Relaxed structures: I4/mmm In(101) on P63/mmc Cr2AlC(10-10)

12 cells of In(101) on 3 of Cr2AlC(10-10), with [12-1] along [1-210]; the film is strained by −2.1% and −4.6% in the plane and +5.4% along its normal. The learned potential PET-MAD placed the film on the substrate, for up to three pairs of terminations. DFT then relaxed up to 6 Å on each side of the interface, with the rest of the substrate held and the rest of the film rigid, and the same atoms of each slab alone.

The interface (Al30C30Cr60In60), relaxed in r2SCAN+rVV10:
180
Lattice="-8.4727 0 0 -2.8242 -12.6033 0 0 0 38.4" pbc="T T F"
Al -8.471 -3.151 6.531
Al -5.647 -3.151 6.531
Al -2.823 -3.151 6.531
Cr -7.059 -5.188 7.422
Cr -4.234 -5.188 7.422
Cr -1.41 -5.188 7.422
Cr -7.06 -1.117 7.424
Cr -4.236 -1.117 7.424
Cr -1.412 -1.117 7.424
C -8.473 -12.517 7.871
C -5.649 -12.517 7.871
C -2.825 -12.517 7.871
C -8.471 -6.388 7.868
C -5.647 -6.388 7.868
C -2.823 -6.388 7.868
Cr -9.884 -11.583 8.819
Cr -7.059 -11.583 8.819
Cr -4.235 -11.583 8.819
Cr -9.883 -7.32 8.821
Cr -7.059 -7.32 8.821
Cr -4.234 -7.32 8.821
Al -7.059 -3.152 8.886
Al -4.235 -3.152 8.886
Al -1.411 -3.152 8.886
Al -8.473 -9.451 9.484
Al -5.649 -9.451 9.484
Al -2.824 -9.451 9.484
Cr -8.472 -5.26 9.608
Cr -5.648 -5.26 9.608
Cr -2.824 -5.26 9.608
Cr -8.469 -1.04 9.61
Cr -5.645 -1.04 9.61
Cr -2.821 -1.04 9.61
C -9.883 -12.565 10.423
C -7.059 -12.565 10.423
C -4.234 -12.565 10.423
C -9.884 -6.341 10.424
C -7.06 -6.341 10.424
C -4.236 -6.341 10.424
Cr -8.472 -11.505 11.246
Cr -5.647 -11.505 11.246
Cr -2.823 -11.505 11.246
Cr -8.471 -7.397 11.245
Cr -5.647 -7.397 11.245
Cr -2.823 -7.397 11.245
Al -8.473 -3.154 11.26
Al -5.649 -3.154 11.26
Al -2.824 -3.154 11.26
Al -9.885 -9.455 12.023
Al -7.061 -9.455 12.023
Al -4.236 -9.455 12.023
Cr -7.059 -5.239 12.045
Cr -4.235 -5.239 12.045
Cr -1.411 -5.239 12.045
Cr -7.058 -1.06 12.043
Cr -4.234 -1.06 12.043
Cr -1.409 -1.06 12.043
C -8.473 -6.302 12.843
C -5.648 -6.302 12.843
C -2.824 -6.302 12.843
C -5.648 0 12.843
C -2.824 0 12.843
C 0 0 12.843
Cr -9.884 -11.546 13.675
Cr -7.06 -11.543 13.671
Cr -4.235 -11.545 13.672
Cr -9.886 -7.364 13.668
Cr -7.062 -7.361 13.67
Cr -4.237 -7.364 13.667
Al -7.063 -3.149 13.653
Al -4.224 -3.149 13.679
Al -1.421 -3.15 13.686
Al -8.474 -9.455 14.466
Al -2.819 -9.457 14.459
Al -5.653 -9.449 14.456
Cr -8.475 -5.231 14.464
Cr -5.648 -5.233 14.462
Cr -2.827 -5.226 14.464
Cr -8.47 -1.067 14.47
Cr -5.647 -1.067 14.469
Cr -2.823 -1.076 14.465
C -7.062 -6.272 15.307
C -4.239 -6.282 15.295
C -1.413 -6.282 15.294
C -7.056 -0.025 15.317
C -4.237 -0.021 15.299
C -1.409 -0.022 15.305
Al -5.644 -3.152 16.025
Cr -8.47 -11.55 16.12
Cr -5.649 -11.542 16.082
Cr -2.819 -11.54 16.114
Cr -8.472 -7.361 16.098
Cr -5.652 -7.354 16.104
Cr -2.827 -7.366 16.079
Al -8.477 -3.146 16.056
Al -2.822 -3.149 16.248
Al -9.869 -9.46 16.901
Al -7.065 -9.453 16.886
Al -4.248 -9.454 16.859
Cr -4.262 -5.256 16.924
Cr -1.395 -5.261 16.915
Cr -7.063 -5.242 16.92
Cr -7.055 -1.053 16.937
Cr -4.257 -1.048 16.929
Cr -1.386 -1.041 16.926
C -5.641 -12.594 17.743
C -2.828 -6.313 17.74
C -8.475 -6.276 17.799
C -5.665 -6.266 17.813
C -8.454 -0.001 17.804
C -5.645 -0.026 17.824
Cr -7.044 -11.502 18.441
Cr -9.897 -7.411 18.431
Cr -7.08 -7.392 18.442
Cr -4.244 -7.413 18.428
Cr -9.85 -11.516 18.52
Cr -4.237 -11.497 18.454
In -5.565 -3.117 18.708
In -8.668 -3.267 18.789
Al -2.859 -9.497 19.222
Al -8.45 -9.44 19.334
Al -5.656 -9.406 19.264
In -2.967 -4.705 19.468
In -2.931 -1.553 19.501
In -8.41 -0.655 20.244
In -8.575 -5.891 20.45
In -5.604 -6.564 20.643
In -5.429 -0.04 20.707
In -2.763 -7.386 21.013
In -5.274 -11.473 21.069
In -6.054 -3.787 21.542
In -10.017 -10.218 21.625
In -7.103 -8.956 21.901
In -2.914 -3.13 22.153
In -8.409 -2.111 22.776
In -4.257 -9.305 23.282
In -8.797 -4.888 23.317
In -3.322 -5.761 23.521
In -5.458 -1.611 23.51
In -9.393 -7.857 23.607
In -6.229 -6.531 23.628
In -2.486 -0.46 23.597
In -7.745 -11.198 23.704
In -10.864 -11.976 23.782
In -9.106 -12.435 26.319
In -6.047 -11.385 26.319
In -2.987 -10.335 26.319
In -8.4 -9.285 26.319
In -5.341 -8.234 26.319
In -2.281 -7.184 26.319
In -7.694 -6.134 26.319
In -4.635 -5.083 26.319
In -1.575 -4.033 26.319
In -6.988 -2.983 26.319
In -3.929 -1.933 26.319
In -0.869 -0.882 26.319
In -4.223 -11.722 29.127
In -9.636 -10.671 29.127
In -6.576 -9.621 29.127
In -3.517 -8.571 29.127
In -8.93 -7.521 29.127
In -5.87 -6.47 29.127
In -2.811 -5.42 29.127
In -8.224 -4.37 29.127
In -5.164 -3.319 29.127
In -2.105 -2.269 29.127
In -7.518 -1.219 29.127
In -4.458 -0.169 29.127
In -10.869 -12.043 31.923
In -7.81 -10.992 31.923
In -4.75 -9.942 31.923
In -10.163 -8.892 31.923
In -7.104 -7.842 31.923
In -4.044 -6.791 31.923
In -9.457 -5.741 31.923
In -6.397 -4.691 31.923
In -3.338 -3.64 31.923
In -8.751 -2.59 31.923
In -5.691 -1.54 31.923
In -2.632 -0.49 31.923

The strained slab of I4/mmm In(101) alone (In60), relaxed in r2SCAN+rVV10:
60
Lattice="-8.4727 0 0 -2.8242 -12.6033 0 0 0 25.6" pbc="T T F"
In -4.2 -11.848 7.285
In -9.615 -10.803 7.283
In -6.554 -9.75 7.284
In -3.493 -8.698 7.283
In -8.908 -7.652 7.28
In -5.845 -6.598 7.282
In -2.784 -5.546 7.289
In -8.199 -4.502 7.285
In -5.139 -3.448 7.28
In -2.079 -2.396 7.285
In -7.496 -1.351 7.282
In -4.435 -0.298 7.284
In -10.863 -12.076 10.009
In -7.803 -11.027 10.009
In -4.743 -9.975 10.009
In -10.156 -8.925 10.008
In -7.098 -7.875 10.007
In -4.038 -6.824 10.01
In -9.45 -5.774 10.011
In -6.391 -4.725 10.008
In -3.333 -3.673 10.01
In -8.745 -2.623 10.01
In -5.686 -1.575 10.008
In -2.626 -0.522 10.01
In -9.04 -12.381 12.803
In -5.98 -11.331 12.803
In -2.92 -10.281 12.803
In -8.333 -9.23 12.803
In -5.274 -8.18 12.803
In -2.214 -7.13 12.803
In -7.627 -6.08 12.803
In -4.568 -5.029 12.803
In -1.508 -3.979 12.803
In -6.921 -2.929 12.803
In -3.862 -1.878 12.803
In -0.802 -0.828 12.803
In -4.156 -11.668 15.611
In -9.569 -10.617 15.611
In -6.509 -9.567 15.611
In -3.45 -8.517 15.611
In -8.863 -7.466 15.611
In -5.803 -6.416 15.611
In -2.744 -5.366 15.611
In -8.157 -4.316 15.611
In -5.097 -3.265 15.611
In -2.038 -2.215 15.611
In -7.451 -1.165 15.611
In -4.391 -0.115 15.611
In -10.802 -11.989 18.407
In -7.743 -10.938 18.407
In -4.683 -9.888 18.407
In -10.096 -8.838 18.407
In -7.037 -7.787 18.407
In -3.977 -6.737 18.407
In -9.39 -5.687 18.407
In -6.331 -4.637 18.407
In -3.271 -3.586 18.407
In -8.684 -2.536 18.407
In -5.625 -1.486 18.407
In -2.565 -0.435 18.407
